Relaxed structures from a DFT study of these cases:
- MoCl5 adsorbed on a full inhibitor layer of 1,3-dimethylimidazol-2-ylidene (bound by IMe + H* → C5H9N2*; 0.7 per nm²) on amorphous SiO2 with 4.1 OH per nm²
- the reaction O-H* + MoCl5 → O-MoCl4* + HCl at a full inhibitor layer of 1,3-dimethylimidazol-2-ylidene (bound by IMe + H* → C5H9N2*; 0.7 per nm²) on amorphous SiO2 with 4.1 OH per nm²

They can include metastable forms and reference structures, such as a clean host or a free molecule. Learned potentials proposed many of the starting structures, and made any amorphous part.

A slab (C5Cl5H20MoN2O60Si29, net moment 1 μB), relaxed in r2SCAN+rVV10 with the first 34 atoms held:
122
Lattice="12.0481 0 0 -0.1842 12.0409 0 0 0 27.5" pbc="T T F"
H 6.495 8.504 6
H 1.397 2.37 6.221
H 5.891 4.253 6.189
H 11.44 11.547 6.235
O 0.269 11.591 6.618
O 0.771 2.226 6.933
O 8.161 3.645 7.092
H 10.633 4.226 7.212
Si 6.606 3.958 7.436
Si 6.571 8.685 7.449
Si 0.771 0.764 7.654
O 7.192 10.182 7.743
H 2.94 4.14 7.884
Si 9.444 3.98 8.027
O 5.941 2.668 8.148
O 7.549 7.546 8.092
O 5.076 8.57 8.086
O 2.237 0.405 8.21
O 6.488 5.182 8.481
O 9.145 0.083 8.704
O 11.695 0.874 8.784
O 9.067 5.368 8.81
O 3.884 10.753 8.875
O 9.703 2.679 8.951
Si 7.654 6.183 8.968
Si 7.948 10.878 9
Si 3.326 0.06 9.347
Si 10.2 1.178 9.301
Si 4.285 9.267 9.312
O 8.806 9.659 9.647
O 2.968 8.441 9.835
O 6.863 11.426 10.101
O 5.329 9.28 10.562
O 2.308 11.819 10.685
Si 3.006 4.295 9.331
O 3.002 5.891 9.463
O 4.471 1.166 9.664
Si 5.363 2.519 9.667
O 4.376 3.747 9.991
O 1.8 3.589 10.157
O 7.304 6.44 10.524
Si 2.847 7.021 10.576
O 6.528 2.647 10.805
O 10.339 1.092 10.904
Si 9.205 9.479 11.215
O 1.411 6.783 11.293
O 10.689 10.002 11.506
O 11.732 3.263 11.567
O 4.138 7.023 11.576
Si 1.299 3.305 11.675
O 8.998 7.967 11.708
Si 7.099 11.477 11.707
O 9.045 3.163 11.812
Si 10.457 2.344 11.939
Si 4.961 8.403 11.909
Si 7.598 2.442 12.011
Si 7.655 7.09 11.956
Si 2.013 0.275 12.142
O 7.914 0.865 12.05
O 8.198 10.377 12.103
O 1.963 1.91 12.218
O 0.342 11.776 12.379
O 6.401 7.993 12.5
O 1.717 4.564 12.648
O 5.858 11.253 12.717
Si 1.177 6.111 12.759
O 3.942 9.246 12.835
Si 11.432 10.567 12.825
O 7.945 6.015 13.109
O 0.241 9.301 13.35
O 2.773 11.632 13.281
O 10.753 1.793 13.418
O 11.726 6.127 13.362
O 7.075 2.781 13.514
O 1.98 7.155 13.732
O 10.398 11.223 13.909
H 4.291 5.76 14.033
Si 3.362 10.262 13.955
H 4.216 2.487 14.073
H 5.597 4.594 14.355
Si 1.164 8.439 14.372
Si 5.952 11.233 14.373
Si 10.297 0.688 14.509
H 8.036 10.431 14.624
Si 8.305 6.313 14.685
O 9.72 7.118 14.734
O 8.722 0.965 14.752
Si 7.351 1.825 14.832
C 4.768 5.144 14.796
O 6.178 0.723 14.854
C 3.621 2.899 14.868
Si 11.22 6.55 14.884
O 2.275 9.491 14.882
O 7.129 10.243 14.887
O 4.57 10.64 14.936
N 3.811 4.179 15.324
H 7.094 8.133 15.269
O 8.607 4.911 15.399
O 7.135 7.174 15.387
O 0.154 7.748 15.427
H 2.17 1.378 15.596
C 2.619 2.355 15.612
H 5.14 5.766 15.605
H 7.957 4.29 15.772
O 11.121 0.841 15.883
O 11.361 5.303 15.897
O 7.238 2.761 16.132
H 10.539 4.823 16.092
C 2.951 4.41 16.317
N 2.215 3.315 16.504
H 10.659 1.337 16.584
H 2.875 5.323 16.882
H 0.632 2.257 17.313
C 1.218 3.139 17.555
H 0.566 4.007 17.577
Cl 7.685 0.278 17.772
Cl 9.672 2.955 17.829
Cl 4.998 2.143 18.125
Mo 7.283 2.558 18.086
Cl 6.861 4.853 18.179
H 1.721 3 18.51
Cl 7.569 2.403 20.316

A slab (C5Cl5H20MoN2O60Si29, net moment 1 μB), relaxed in r2SCAN+rVV10 with the first 34 atoms held:
122
Lattice="12.0481 0 0 -0.1842 12.0409 0 0 0 27.5" pbc="T T F"
H 6.495 8.504 6
H 1.397 2.37 6.221
H 5.891 4.253 6.189
H 11.44 11.547 6.235
O 0.269 11.591 6.618
O 0.771 2.226 6.933
O 8.161 3.645 7.092
H 10.633 4.226 7.212
Si 6.606 3.958 7.436
Si 6.571 8.685 7.449
Si 0.771 0.764 7.654
O 7.192 10.182 7.743
H 2.94 4.14 7.884
Si 9.444 3.98 8.027
O 5.941 2.668 8.148
O 7.549 7.546 8.092
O 5.076 8.57 8.086
O 2.237 0.405 8.21
O 6.488 5.182 8.481
O 9.145 0.083 8.704
O 11.695 0.874 8.784
O 9.067 5.368 8.81
O 3.884 10.753 8.875
O 9.703 2.679 8.951
Si 7.654 6.183 8.968
Si 7.948 10.878 9
Si 3.326 0.06 9.347
Si 10.2 1.178 9.301
Si 4.285 9.267 9.312
O 8.806 9.659 9.647
O 2.968 8.441 9.835
O 6.863 11.426 10.101
O 5.329 9.28 10.562
O 2.308 11.819 10.685
Si 3.01 4.296 9.331
O 3 5.892 9.464
O 4.471 1.166 9.663
Si 5.365 2.519 9.669
O 4.38 3.749 9.989
O 1.805 3.588 10.158
O 7.299 6.443 10.521
Si 2.848 7.021 10.579
O 6.526 2.64 10.811
O 10.338 1.089 10.903
Si 9.208 9.478 11.213
O 1.415 6.777 11.303
O 10.694 9.995 11.499
O 11.732 3.26 11.559
O 4.141 7.025 11.575
Si 1.297 3.306 11.671
O 9.002 7.965 11.705
Si 7.104 11.477 11.707
O 9.046 3.165 11.795
Si 10.455 2.343 11.934
Si 7.657 7.091 11.949
Si 4.964 8.402 11.91
Si 7.603 2.44 12.012
Si 2.012 0.277 12.142
O 7.922 0.863 12.055
O 8.199 10.373 12.101
O 1.965 1.915 12.228
O 0.336 11.79 12.363
O 6.406 7.992 12.504
O 1.71 4.558 12.656
O 5.865 11.256 12.723
Si 1.184 6.11 12.772
O 3.955 9.245 12.847
Si 11.436 10.575 12.813
O 7.956 6.005 13.09
O 0.265 9.32 13.336
O 2.765 11.624 13.277
O 10.743 1.799 13.414
O 11.733 6.124 13.385
O 7.107 2.781 13.522
O 1.982 7.164 13.737
O 10.393 11.22 13.891
Si 3.364 10.268 13.957
H 4.745 3.458 14.133
H 3.089 2.841 14.293
Si 1.168 8.451 14.366
Si 5.959 11.237 14.377
Si 10.317 0.684 14.509
Si 8.321 6.277 14.663
O 9.713 7.119 14.732
H 8.035 10.42 14.661
O 8.745 0.963 14.786
Si 7.375 1.827 14.842
C 3.958 3.199 14.837
O 6.202 0.722 14.869
Si 11.22 6.567 14.897
O 2.29 9.485 14.894
O 7.12 10.229 14.897
O 4.574 10.646 14.941
H 7.064 8.057 15.22
O 8.644 4.879 15.367
O 7.123 7.105 15.381
O 0.144 7.782 15.423
H 4.313 2.435 15.528
N 3.581 4.39 15.586
H 5.415 5.529 15.569
H 8.005 4.239 15.735
O 11.195 0.801 15.847
C 4.392 5.406 15.879
O 11.366 5.353 15.945
O 7.254 2.777 16.134
H 1.538 3.923 16.077
H 10.559 4.853 16.15
C 2.361 4.607 16.18
H 4.572 8.166 16.346
H 10.825 1.335 16.569
N 3.72 6.274 16.638
C 2.448 5.793 16.84
C 4.272 7.518 17.166
H 1.711 6.333 17.407
H 3.5 8.012 17.748
Cl 7.648 0.312 17.817
Cl 9.711 2.939 17.805
H 5.131 7.292 17.794
Mo 7.338 2.607 18.096
Cl 5.033 2.299 18.153
Cl 7.006 4.932 18.18
Cl 7.614 2.465 20.327

A slab (C5Cl5H20MoN2O60Si29, net moment 1 μB), relaxed in r2SCAN+rVV10 with the first 34 atoms held:
122
Lattice="12.0481 0 0 -0.1842 12.0409 0 0 0 27.5" pbc="T T F"
H 6.495 8.504 6
H 1.397 2.37 6.221
H 5.891 4.253 6.189
H 11.44 11.547 6.235
O 0.269 11.591 6.618
O 0.771 2.226 6.933
O 8.161 3.645 7.092
H 10.633 4.226 7.212
Si 6.606 3.958 7.436
Si 6.571 8.685 7.449
Si 0.771 0.764 7.654
O 7.192 10.182 7.743
H 2.94 4.14 7.884
Si 9.444 3.98 8.027
O 5.941 2.668 8.148
O 7.549 7.546 8.092
O 5.076 8.57 8.086
O 2.237 0.405 8.21
O 6.488 5.182 8.481
O 9.145 0.083 8.704
O 11.695 0.874 8.784
O 9.067 5.368 8.81
O 3.884 10.753 8.875
O 9.703 2.679 8.951
Si 7.654 6.183 8.968
Si 7.948 10.878 9
Si 3.326 0.06 9.347
Si 10.2 1.178 9.301
Si 4.285 9.267 9.312
O 8.806 9.659 9.647
O 2.968 8.441 9.835
O 6.863 11.426 10.101
O 5.329 9.28 10.562
O 2.308 11.819 10.685
Si 3.003 4.294 9.331
O 2.992 5.889 9.471
O 4.472 1.167 9.666
Si 5.362 2.522 9.669
O 4.375 3.75 9.987
O 1.8 3.58 10.156
O 7.305 6.432 10.527
Si 2.846 7.023 10.58
O 6.521 2.66 10.815
O 10.318 1.078 10.905
Si 9.224 9.471 11.205
O 1.408 6.795 11.298
O 10.722 9.965 11.47
O 11.725 3.247 11.553
O 4.138 7.027 11.578
Si 1.29 3.301 11.671
O 9.005 7.96 11.699
Si 7.115 11.458 11.713
O 9.043 3.153 11.809
Si 10.452 2.33 11.936
Si 4.962 8.405 11.91
Si 7.589 2.452 12.021
Si 7.657 7.094 11.952
Si 2.004 0.28 12.136
O 7.864 0.868 12.081
O 8.242 10.391 12.086
O 1.959 1.914 12.233
O 0.333 11.779 12.342
O 6.409 8.008 12.49
O 1.69 4.565 12.643
O 5.896 11.168 12.745
Si 1.158 6.112 12.755
Si 11.448 10.551 12.788
O 3.946 9.239 12.851
O 7.931 6.035 13.127
O 11.699 6.145 13.344
O 0.276 9.299 13.32
O 2.748 11.619 13.274
O 10.755 1.777 13.411
O 7.111 2.815 13.542
O 1.968 7.136 13.745
O 10.416 11.193 13.869
Si 3.343 10.26 13.951
H 4.214 5.764 14.377
Si 1.158 8.432 14.368
Si 5.943 11.244 14.387
Si 10.315 0.641 14.481
H 5.435 4.482 14.575
Si 8.225 6.413 14.696
O 9.685 7.136 14.741
O 6.178 0.752 14.824
O 8.751 0.961 14.757
Si 7.394 1.822 14.816
Si 11.18 6.562 14.862
O 2.273 9.477 14.892
O 4.532 10.696 14.937
O 7.156 10.339 14.971
C 4.656 5.054 15.074
H 7.13 8.335 15.175
O 7.103 7.38 15.334
H 4.606 2.228 15.408
O 0.126 7.752 15.41
N 3.618 4.139 15.541
O 8.285 5.006 15.473
C 3.741 2.818 15.661
O 11.168 0.751 15.842
H 7.575 10.693 15.771
O 11.326 5.308 15.862
H 5.085 5.586 15.923
C 2.369 4.505 15.989
H 2.042 5.529 15.993
H 1.458 0.589 16.092
H 10.544 4.802 16.126
H 3.235 0.349 16.184
N 2.609 2.33 16.167
O 7.248 2.603 16.224
C 1.733 3.368 16.377
H 7.952 4.961 16.386
C 2.389 0.936 16.534
H 10.774 1.314 16.534
H 0.742 3.217 16.769
H 2.331 0.861 17.619
Cl 9.839 2.956 17.636
Cl 7.947 0.103 17.738
Mo 7.488 2.416 18.082
Cl 7.021 4.714 18.322
Cl 5.251 1.923 18.442
Cl 8.063 2.2 20.258

A slab (C5H20N2O60Si29), relaxed in r2SCAN+rVV10 with the first 34 atoms held:
116
Lattice="12.0481 0 0 -0.1842 12.0409 0 0 0 25" pbc="T T F"
H 6.495 8.504 6
H 1.397 2.37 6.221
H 5.891 4.253 6.189
H 11.44 11.547 6.235
O 0.269 11.591 6.618
O 0.771 2.226 6.933
O 8.161 3.645 7.092
H 10.633 4.226 7.212
Si 6.606 3.958 7.436
Si 6.571 8.685 7.449
Si 0.771 0.764 7.654
O 7.192 10.182 7.744
H 2.94 4.14 7.884
Si 9.444 3.98 8.027
O 5.941 2.668 8.148
O 7.549 7.546 8.092
O 5.076 8.57 8.086
O 2.237 0.405 8.21
O 6.488 5.182 8.481
O 9.145 0.083 8.704
O 11.695 0.874 8.784
O 9.067 5.368 8.81
O 3.884 10.753 8.875
O 9.703 2.679 8.951
Si 7.654 6.183 8.968
Si 7.948 10.878 9.001
Si 3.326 0.06 9.347
Si 10.2 1.178 9.301
Si 4.285 9.267 9.312
O 8.806 9.659 9.647
O 2.968 8.441 9.835
O 6.863 11.426 10.101
O 5.329 9.28 10.562
O 2.308 11.819 10.685
Si 3.018 4.291 9.332
O 3.019 5.887 9.468
O 4.469 1.163 9.662
Si 5.367 2.512 9.664
O 4.386 3.742 9.994
O 1.812 3.581 10.156
O 7.309 6.427 10.528
Si 2.849 7.021 10.573
O 6.546 2.617 10.779
O 10.367 1.103 10.901
Si 9.179 9.46 11.221
O 1.401 6.791 11.268
O 10.659 10.003 11.509
O 11.738 3.279 11.568
O 4.126 7.034 11.59
Si 1.303 3.314 11.673
O 8.996 7.947 11.711
Si 7.109 11.499 11.706
O 9.051 3.179 11.792
Si 10.46 2.362 11.925
Si 4.98 8.396 11.912
O 7.998 0.862 12.003
Si 7.616 2.429 11.985
Si 7.666 7.047 11.977
Si 2 0.283 12.133
O 8.152 10.345 12.112
O 1.959 1.919 12.238
O 0.324 11.792 12.359
O 6.413 7.973 12.5
O 1.714 4.583 12.635
Si 1.157 6.126 12.733
O 5.867 11.387 12.744
Si 11.421 10.578 12.807
O 4.007 9.264 12.867
O 7.934 5.97 13.125
O 11.706 6.16 13.323
O 0.247 9.33 13.345
O 2.745 11.619 13.269
O 10.74 1.809 13.411
O 7.055 2.736 13.465
O 1.971 7.17 13.704
O 10.39 11.229 13.898
H 4.329 5.642 13.961
Si 3.368 10.274 13.952
Si 1.156 8.444 14.358
Si 5.941 11.333 14.396
Si 10.264 0.693 14.473
H 5.565 4.489 14.525
H 7.961 10.366 14.475
Si 8.296 6.241 14.73
O 9.669 7.172 14.68
O 8.704 0.953 14.761
C 4.712 5.095 14.821
Si 11.156 6.577 14.837
Si 7.377 1.914 14.867
O 2.285 9.483 14.878
O 7.094 10.306 14.892
O 4.539 10.75 14.945
O 6.193 0.79 14.99
H 4.619 2.282 15.219
H 7.046 8.077 15.169
N 3.665 4.212 15.331
O 7.101 7.139 15.384
O 0.14 7.74 15.401
C 3.758 2.889 15.45
O 8.592 4.909 15.51
H 5.023 5.791 15.597
H 1.496 0.675 15.672
C 2.419 4.605 15.759
O 11.185 5.301 15.823
H 2.116 5.637 15.754
O 11.116 0.846 15.85
N 2.606 2.427 15.942
H 7.859 3.838 15.888
H 10.247 4.954 15.877
H 3.227 0.448 16.055
O 7.343 2.908 16.088
C 1.749 3.485 16.135
C 2.335 1.032 16.264
H 0.742 3.367 16.492
H 10.656 1.294 16.564
H 2.083 0.95 17.319

A slab (C5H20N2O60Si29), relaxed in r2SCAN+rVV10 with the first 34 atoms held:
116
Lattice="12.0481 0 0 -0.1842 12.0409 0 0 0 25" pbc="T T F"
H 6.495 8.504 6
H 1.397 2.37 6.221
H 5.891 4.253 6.189
H 11.44 11.547 6.235
O 0.269 11.591 6.618
O 0.771 2.226 6.933
O 8.161 3.645 7.092
H 10.633 4.226 7.212
Si 6.606 3.958 7.436
Si 6.571 8.685 7.449
Si 0.771 0.764 7.654
O 7.192 10.182 7.744
H 2.94 4.14 7.884
Si 9.444 3.98 8.027
O 5.941 2.668 8.148
O 7.549 7.546 8.092
O 5.076 8.57 8.086
O 2.237 0.405 8.21
O 6.488 5.182 8.481
O 9.145 0.083 8.704
O 11.695 0.874 8.784
O 9.067 5.368 8.81
O 3.884 10.753 8.875
O 9.703 2.679 8.951
Si 7.654 6.183 8.968
Si 7.948 10.878 9.001
Si 3.326 0.06 9.347
Si 10.2 1.178 9.301
Si 4.285 9.267 9.312
O 8.806 9.659 9.647
O 2.968 8.441 9.835
O 6.863 11.426 10.101
O 5.329 9.28 10.562
O 2.308 11.819 10.685
Si 3.024 4.3 9.329
O 3.043 5.895 9.456
O 4.47 1.162 9.661
Si 5.367 2.51 9.664
O 4.384 3.738 9.996
O 1.808 3.612 10.157
O 7.307 6.43 10.527
Si 2.859 7.019 10.57
O 6.541 2.613 10.784
O 10.362 1.104 10.9
Si 9.18 9.464 11.221
O 1.414 6.765 11.264
O 10.659 10.006 11.512
O 11.731 3.287 11.552
O 4.131 7.036 11.591
Si 1.294 3.323 11.666
O 8.998 7.949 11.709
Si 7.108 11.498 11.707
O 9.045 3.183 11.779
Si 10.454 2.368 11.919
Si 4.979 8.399 11.914
O 7.993 0.861 12.013
Si 7.615 2.43 11.988
Si 7.667 7.051 11.973
Si 1.995 0.287 12.131
O 8.151 10.344 12.11
O 1.955 1.926 12.219
O 0.315 11.807 12.348
O 6.413 7.972 12.507
O 1.703 4.571 12.66
Si 1.17 6.126 12.74
O 5.866 11.377 12.743
Si 11.415 10.596 12.808
O 4.004 9.269 12.866
O 7.948 5.971 13.118
O 11.717 6.169 13.33
O 0.257 9.355 13.341
O 2.74 11.627 13.268
O 10.736 1.828 13.405
O 7.062 2.746 13.469
O 1.975 7.188 13.694
Si 3.369 10.289 13.95
O 10.375 11.244 13.891
H 4.734 3.402 14.058
H 3.066 2.83 14.276
Si 1.161 8.461 14.345
Si 5.948 11.327 14.396
Si 10.28 0.711 14.481
H 7.979 10.377 14.521
Si 8.33 6.219 14.716
O 9.681 7.177 14.679
O 8.725 0.997 14.789
C 3.95 3.202 14.785
Si 11.173 6.593 14.84
Si 7.368 1.919 14.872
O 2.3 9.48 14.88
O 7.094 10.286 14.891
O 4.552 10.728 14.944
O 6.213 0.777 14.986
H 7.043 8.03 15.101
H 5.487 5.504 15.42
O 7.116 7.108 15.381
O 0.141 7.773 15.398
H 4.31 2.47 15.507
N 3.605 4.443 15.468
O 8.625 4.898 15.507
C 4.453 5.44 15.72
O 11.176 0.82 15.825
O 11.221 5.332 15.846
H 7.831 3.8 15.917
H 1.528 4.096 15.929
H 10.293 4.963 15.896
C 2.385 4.739 16.027
H 4.52 8.299 16.023
O 7.293 2.914 16.1
N 3.806 6.369 16.428
H 10.906 1.482 16.465
C 2.512 5.951 16.631
C 4.379 7.636 16.873
H 1.786 6.553 17.147
H 5.339 7.451 17.347
H 3.687 8.094 17.572

A slab (C5H20N2O60Si29), relaxed in r2SCAN+rVV10 with the first 34 atoms held:
116
Lattice="12.0481 0 0 -0.1842 12.0409 0 0 0 25" pbc="T T F"
H 6.495 8.504 6
H 1.397 2.37 6.221
H 5.891 4.253 6.189
H 11.44 11.547 6.235
O 0.269 11.591 6.618
O 0.771 2.226 6.933
O 8.161 3.645 7.092
H 10.633 4.226 7.212
Si 6.606 3.958 7.436
Si 6.571 8.685 7.449
Si 0.771 0.764 7.654
O 7.192 10.182 7.744
H 2.94 4.14 7.884
Si 9.444 3.98 8.027
O 5.941 2.668 8.148
O 7.549 7.546 8.092
O 5.076 8.57 8.086
O 2.237 0.405 8.21
O 6.488 5.182 8.481
O 9.145 0.083 8.704
O 11.695 0.874 8.784
O 9.067 5.368 8.81
O 3.884 10.753 8.875
O 9.703 2.679 8.951
Si 7.654 6.183 8.968
Si 7.948 10.878 9.001
Si 3.326 0.06 9.347
Si 10.2 1.178 9.301
Si 4.285 9.267 9.312
O 8.806 9.659 9.647
O 2.968 8.441 9.835
O 6.863 11.426 10.101
O 5.329 9.28 10.562
O 2.308 11.819 10.685
Si 3.024 4.3 9.329
O 3.042 5.895 9.459
O 4.47 1.162 9.661
Si 5.368 2.51 9.664
O 4.384 3.738 9.996
O 1.808 3.612 10.155
O 7.307 6.428 10.528
Si 2.858 7.02 10.573
O 6.539 2.612 10.787
O 10.363 1.104 10.9
Si 9.18 9.463 11.22
O 1.413 6.767 11.266
O 11.728 3.29 11.546
O 10.659 10.005 11.512
O 4.13 7.037 11.593
Si 1.291 3.324 11.663
O 8.997 7.948 11.707
Si 7.108 11.497 11.707
O 9.045 3.184 11.775
Si 10.454 2.37 11.916
Si 4.978 8.401 11.915
O 7.995 0.86 12.012
Si 7.616 2.428 11.988
Si 7.665 7.053 11.973
Si 1.994 0.287 12.131
O 8.152 10.343 12.109
O 1.951 1.927 12.217
O 0.314 11.807 12.346
O 6.413 7.977 12.504
O 1.698 4.572 12.658
Si 1.166 6.127 12.743
O 5.867 11.378 12.744
Si 11.416 10.595 12.807
O 4 9.273 12.862
O 7.941 5.977 13.124
O 11.713 6.17 13.331
O 0.258 9.354 13.339
O 2.74 11.63 13.269
O 10.738 1.833 13.402
O 7.072 2.744 13.472
O 1.973 7.186 13.699
O 10.379 11.245 13.892
H 4.799 3.462 14.04
Si 3.37 10.291 13.951
H 3.134 2.851 14.161
Si 1.159 8.461 14.346
Si 5.95 11.326 14.398
Si 10.29 0.714 14.479
H 7.987 10.39 14.532
C 3.988 3.218 14.722
Si 8.313 6.246 14.722
O 9.674 7.191 14.675
O 8.736 0.997 14.793
Si 11.163 6.6 14.838
Si 7.378 1.918 14.875
O 2.299 9.482 14.88
O 7.098 10.284 14.888
O 4.553 10.73 14.944
O 6.223 0.775 14.989
H 7.037 8.075 15.063
H 4.328 2.464 15.43
N 3.591 4.423 15.44
O 7.105 7.159 15.365
O 0.136 7.775 15.398
O 8.593 4.935 15.534
H 5.439 5.542 15.476
O 11.199 0.823 15.815
H 1.516 3.998 15.84
O 11.197 5.339 15.844
C 4.402 5.433 15.753
H 7.823 3.813 15.922
H 10.262 4.987 15.906
C 2.351 4.661 15.985
O 7.304 2.915 16.1
H 10.981 1.531 16.424
N 3.715 6.31 16.488
H 3.76 8.401 16.545
C 2.428 5.848 16.643
H 5.32 7.581 16.814
C 4.253 7.556 17.022
H 1.673 6.406 17.169
H 4.081 7.585 18.096

A slab (C5Cl5H20MoN2O60Si29, net moment 1 μB), relaxed in r2SCAN+rVV10 with the first 34 atoms held:
122
Lattice="12.0481 0 0 -0.1842 12.0409 0 0 0 27.5" pbc="T T F"
H 6.495 8.504 6
H 1.397 2.37 6.221
H 5.891 4.253 6.189
H 11.44 11.547 6.235
O 0.269 11.591 6.618
O 0.771 2.226 6.933
O 8.161 3.645 7.092
H 10.633 4.226 7.212
Si 6.606 3.958 7.436
Si 6.571 8.685 7.449
Si 0.771 0.764 7.654
O 7.192 10.182 7.743
H 2.94 4.14 7.884
Si 9.444 3.98 8.027
O 5.941 2.668 8.148
O 7.549 7.546 8.092
O 5.076 8.57 8.086
O 2.237 0.405 8.21
O 6.488 5.182 8.481
O 9.145 0.083 8.704
O 11.695 0.874 8.784
O 9.067 5.368 8.81
O 3.884 10.753 8.875
O 9.703 2.679 8.951
Si 7.654 6.183 8.968
Si 7.948 10.878 9
Si 3.326 0.06 9.347
Si 10.2 1.178 9.301
Si 4.285 9.267 9.312
O 8.806 9.659 9.647
O 2.968 8.441 9.835
O 6.863 11.426 10.101
O 5.329 9.28 10.562
O 2.308 11.819 10.685
Si 3.018 4.301 9.329
O 3.037 5.897 9.457
O 4.473 1.162 9.663
Si 5.367 2.513 9.665
O 4.377 3.738 9.996
O 1.798 3.623 10.158
O 7.318 6.426 10.532
Si 2.86 7.02 10.573
O 6.548 2.636 10.779
O 10.375 1.11 10.903
Si 9.189 9.466 11.216
O 1.42 6.773 11.278
O 10.678 10.001 11.484
O 11.742 3.289 11.582
O 4.139 7.033 11.587
Si 1.308 3.323 11.674
O 9.006 7.953 11.71
Si 7.115 11.502 11.706
O 9.06 3.18 11.811
Si 10.469 2.363 11.933
Si 4.984 8.397 11.912
O 7.999 0.87 11.979
Si 7.617 2.435 11.985
Si 7.674 7.057 11.975
Si 2.014 0.291 12.135
O 8.169 10.356 12.108
O 1.977 1.926 12.197
O 0.332 11.809 12.369
O 6.422 7.981 12.499
O 1.721 4.574 12.662
Si 1.184 6.124 12.752
Si 11.444 10.573 12.781
O 5.885 11.391 12.758
O 4.018 9.257 12.878
O 7.942 5.994 13.14
O 2.773 11.61 13.241
O 0.289 9.333 13.304
O 10.768 1.797 13.417
O 11.735 6.162 13.353
O 7.054 2.734 13.467
O 1.993 7.18 13.711
O 10.382 11.19 13.869
H 3.663 3.84 14.007
Si 3.385 10.288 13.951
H 5.276 4.539 14.307
Si 1.179 8.46 14.339
Si 10.254 0.657 14.432
Si 5.949 11.34 14.411
H 7.988 10.421 14.55
O 8.697 0.922 14.684
Si 8.326 6.291 14.732
O 9.7 7.213 14.664
C 4.379 4.134 14.77
Si 7.384 1.905 14.859
Si 11.181 6.615 14.851
O 2.303 9.492 14.882
O 7.099 10.292 14.899
O 6.211 0.785 15.02
O 4.56 10.725 14.955
H 7.133 8.193 15.066
H 4.652 3.275 15.383
O 7.16 7.271 15.36
O 0.144 7.806 15.397
H 0.681 1.406 15.546
Cl 1.955 1.718 15.564
O 8.576 4.992 15.569
N 3.78 5.164 15.614
H 5.419 6.57 15.737
O 11.101 0.792 15.825
H 7.9 3.815 15.91
O 11.211 5.379 15.886
H 1.822 4.345 15.981
H 10.285 5.017 15.953
C 4.408 6.271 16.005
O 7.446 2.878 16.098
C 2.521 5.14 16.172
N 3.588 6.955 16.806
C 2.402 6.266 16.924
H 3.238 8.993 17.112
H 4.937 8.491 17.161
C 3.924 8.219 17.448
H 1.57 6.641 17.492
Cl 0.487 11.014 17.461
Cl 8.841 11.531 17.484
Mo 11.036 0.417 17.737
Cl 11.201 2.601 18.123
H 3.867 8.102 18.529
Cl 10.792 12.005 19.992

A slab (C5Cl4H19MoN2O60Si29, net moment 1 μB), relaxed in r2SCAN+rVV10 with the first 34 atoms held:
120
Lattice="12.0481 0 0 -0.1842 12.0409 0 0 0 27.5" pbc="T T F"
H 6.495 8.504 6
H 1.397 2.37 6.221
H 5.891 4.253 6.189
H 11.44 11.547 6.235
O 0.269 11.591 6.618
O 0.771 2.226 6.933
O 8.161 3.645 7.092
H 10.633 4.226 7.212
Si 6.606 3.958 7.436
Si 6.571 8.685 7.449
Si 0.771 0.764 7.654
O 7.192 10.182 7.743
H 2.94 4.14 7.884
Si 9.444 3.98 8.027
O 5.941 2.668 8.148
O 7.549 7.546 8.092
O 5.076 8.57 8.086
O 2.237 0.405 8.21
O 6.488 5.182 8.481
O 9.145 0.083 8.704
O 11.695 0.874 8.784
O 9.067 5.368 8.81
O 3.884 10.753 8.875
O 9.703 2.679 8.951
Si 7.654 6.183 8.968
Si 7.948 10.878 9
Si 3.326 0.06 9.347
Si 10.2 1.178 9.301
Si 4.285 9.267 9.312
O 8.806 9.659 9.647
O 2.968 8.441 9.835
O 6.863 11.426 10.101
O 5.329 9.28 10.562
O 2.308 11.819 10.685
Si 3.024 4.3 9.33
O 3.034 5.895 9.46
O 4.47 1.163 9.661
Si 5.367 2.511 9.665
O 4.387 3.742 9.995
O 1.811 3.606 10.158
O 7.314 6.429 10.528
Si 2.859 7.02 10.575
O 6.542 2.611 10.787
O 10.373 1.109 10.901
Si 9.186 9.463 11.217
O 1.418 6.772 11.277
O 10.669 10.01 11.495
O 11.74 3.292 11.561
O 4.139 7.033 11.586
Si 1.307 3.322 11.672
O 9.006 7.95 11.708
Si 7.111 11.497 11.707
O 9.048 3.187 11.775
Si 10.459 2.382 11.906
Si 4.983 8.398 11.915
O 8.009 0.859 12.001
Si 7.619 2.426 11.987
Si 7.672 7.053 11.975
Si 2.014 0.288 12.138
O 8.164 10.349 12.11
O 1.967 1.926 12.221
O 0.329 11.809 12.368
O 6.422 7.98 12.499
O 1.709 4.574 12.659
O 5.877 11.382 12.749
Si 1.173 6.125 12.751
Si 11.44 10.579 12.789
O 4.011 9.258 12.873
O 7.945 5.978 13.124
O 2.772 11.61 13.242
O 11.719 6.166 13.34
O 0.266 9.337 13.326
O 10.733 1.827 13.4
O 7.084 2.73 13.475
O 1.981 7.178 13.71
O 10.382 11.219 13.881
H 3.48 3.371 14.004
Si 3.38 10.283 13.957
H 5.091 4.124 14.119
Si 10.231 0.684 14.399
Si 1.166 8.454 14.35
Si 5.948 11.326 14.406
H 7.973 10.36 14.478
C 4.246 3.736 14.682
Si 8.317 6.247 14.726
O 9.68 7.189 14.674
O 8.711 0.944 14.777
Si 11.168 6.599 14.848
Si 7.365 1.912 14.885
O 2.296 9.485 14.876
O 7.104 10.286 14.887
O 6.209 0.776 14.997
O 4.561 10.715 14.952
H 7.077 8.104 15.097
H 4.581 2.93 15.333
O 7.117 7.176 15.363
O 0.132 7.786 15.399
N 3.686 4.81 15.492
O 8.593 4.933 15.529
H 5.357 6.186 15.592
O 11.116 0.872 15.794
H 7.859 3.816 15.918
H 1.719 4.038 15.898
H 10.295 4.976 15.936
O 11.216 5.347 15.861
C 4.346 5.905 15.867
Cl 2.075 1.181 15.972
O 7.355 2.901 16.108
C 2.434 4.824 16.063
N 3.551 6.618 16.668
C 2.349 5.961 16.804
H 4.934 8.134 16.975
H 3.238 8.659 17.009
Mo 0.133 0.761 17.22
C 3.93 7.874 17.303
H 1.534 6.359 17.381
Cl 0.856 10.797 17.738
Cl 0.584 2.643 18.381
H 3.921 7.749 18.385
Cl 10.501 0.308 18.72
